Relaxed surfaces of PbSi3 (P-4m2)

Miller indices refer to the conventional cell with roughly a = 4.1 Å, c = 5.8 Å. A slab's termination, or an adsorbate's site, needn't be the most stable one. Unless it was free, the lattice is the bulk crystal's, which may come from another functional.

A (001) slab (12 Pb and 36 Si atoms), relaxed in r2SCAN+rVV10 with the first 20 atoms held:
48
Lattice="8.1188 0 0 0 8.1188 0 0 0 31.9984" pbc="T T F"
Pb 0 0 13.069
Pb 4.059 0 13.069
Pb 0 4.059 13.069
Pb 4.059 4.059 13.069
Si 2.03 0 14.721
Si 6.089 0 14.721
Si 2.03 4.059 14.721
Si 6.089 4.059 14.721
Si 2.03 2.03 15.999
Si 6.089 2.03 15.999
Si 2.03 6.089 15.999
Si 6.089 6.089 15.999
Si 0 2.03 17.277
Si 4.059 2.03 17.277
Si 0 6.089 17.277
Si 4.059 6.089 17.277
Pb 0 0 18.929
Pb 4.059 0 18.929
Pb 0 4.059 18.929
Pb 4.059 4.059 18.929
Pb 4.91 6.092 6.915
Pb 1.729 6.09 7.391
Si 5.33 4.137 8.971
Si 5.33 8.04 8.978
Si 2.948 4.143 9.064
Si 2.948 8.035 9.068
Si 2.158 2.031 10.005
Si 6.012 2.031 9.997
Si 5.999 6.086 10.199
Si 2.134 6.087 10.293
Si 0.021 2.028 11.252
Si 4.088 2.028 11.425
Si 8.115 6.09 11.386
Si 4.101 6.09 11.556
Si 6.091 4.061 20.538
Si 2.029 4.06 20.553
Si 2.029 8.117 20.647
Si 6.09 8.116 20.688
Si 2.03 2.095 21.872
Si 6.088 2.131 21.907
Si 2.03 6.022 21.876
Si 6.088 5.986 21.911
Si 0.023 2.8 22.986
Si 4.036 2.801 22.989
Si 0.023 5.315 22.989
Si 4.036 5.315 22.991
Pb 0.409 4.055 25.371
Pb 3.647 4.056 25.372
